Relaxed crystal structures

Ba3(PSe4)(PO4) (P-1), relaxed in r2SCAN+rVV10:
{"group": "P-1", "cell": {"a": 6.786, "b": 7.09, "c": 12.619, "alpha": 82.85, "beta": 78.75, "gamma": 81.2}, "sites": [["Ba", "2i", 0.038, 0.1844, 0.3496], ["Ba", "2i", 0.2873, 0.7242, 0.1122], ["Ba", "2i", 0.3558, 0.3181, 0.6239], ["P", "2i", 0.1371, 0.6956, 0.3857], ["P", "2i", 0.3951, 0.8045, 0.8083], ["O", "2i", 0.0516, 0.1722, 0.5622], ["O", "2i", 0.0687, 0.5592, 0.3181], ["O", "2i", 0.2502, 0.5942, 0.4754], ["O", "2i", 0.2796, 0.8222, 0.3059], ["Se", "2i", 0.1954, 0.0586, 0.8656], ["Se", "2i", 0.2475, 0.5443, 0.86], ["Se", "2i", 0.3408, 0.226, 0.1096], ["Se", "2i", 0.4692, 0.8334, 0.6298]]}

Ba3Si4P6 (P21/m), relaxed in r2SCAN+rVV10:
{"group": "P2_1/m", "cell": {"a": 7.521, "b": 7.28, "c": 11.565, "beta": 99.36}, "sites": [["Ba", "2e", 0.0016, 0.25, 0.0064], ["Ba", "2e", 0.4123, 0.25, 0.6474], ["Ba", "2e", 0.9083, 0.25, 0.6373], ["Si", "2e", 0.3224, 0.25, 0.2974], ["Si", "2e", 0.8265, 0.25, 0.2975], ["Si", "4f", 0.4772, 0.5779, 0.9094], ["P", "2e", 0.1039, 0.25, 0.4138], ["P", "2e", 0.6031, 0.25, 0.4135], ["P", "4f", 0.2016, 0.5003, 0.8178], ["P", "4f", 0.2927, 0.0005, 0.1822]]}

RbBaPO4 (Pnma), relaxed in r2SCAN+rVV10:
{"group": "Pnma", "cell": {"a": 7.776, "b": 5.702, "c": 10.011}, "sites": [["Rb", "4c", 0.1563, 0.25, 0.0884], ["Ba", "4c", 0.4924, 0.25, 0.8064], ["P", "4c", 0.2331, 0.25, 0.4163], ["O", "4c", 0.034, 0.25, 0.4156], ["O", "4c", 0.2997, 0.25, 0.5625], ["O", "8d", 0.2016, 0.5274, 0.8442]]}

BaGe(PO4)2 (P-3), relaxed in r2SCAN+rVV10:
{"group": "P-3", "cell": {"a": 4.753, "c": 7.619}, "sites": [["Ba", "1a", 0, 0, 0], ["Ge", "1b", 0, 0, 0.5], ["P", "2d", "1/3", "2/3", 0.289], ["O", "2d", "1/3", "2/3", 0.0902], ["O", "6g", 0.2839, 0.3362, 0.3522]]}

Ba2GaHP4O14 (P-1), relaxed in r2SCAN+rVV10:
{"group": "P-1", "cell": {"a": 4.77, "b": 7.539, "c": 8.498, "alpha": 107.87, "beta": 97.33, "gamma": 105.7}, "sites": [["Ba", "2i", 0.153, 0.4749, 0.7421], ["Ga", "1a", 0, 0, 0], ["H", "1b", 0, 0, 0.5], ["P", "2i", 0.3749, 0.1718, 0.3761], ["P", "2i", 0.4534, 0.8156, 0.1392], ["O", "2i", 0.1522, 0.15, 0.4894], ["O", "2i", 0.2174, 0.133, 0.8656], ["O", "2i", 0.2539, 0.2063, 0.2158], ["O", "2i", 0.2616, 0.8402, 0.9942], ["O", "2i", 0.3321, 0.6689, 0.5286], ["O", "2i", 0.3389, 0.6085, 0.1393], ["O", "2i", 0.4187, 0.9581, 0.3143]]}
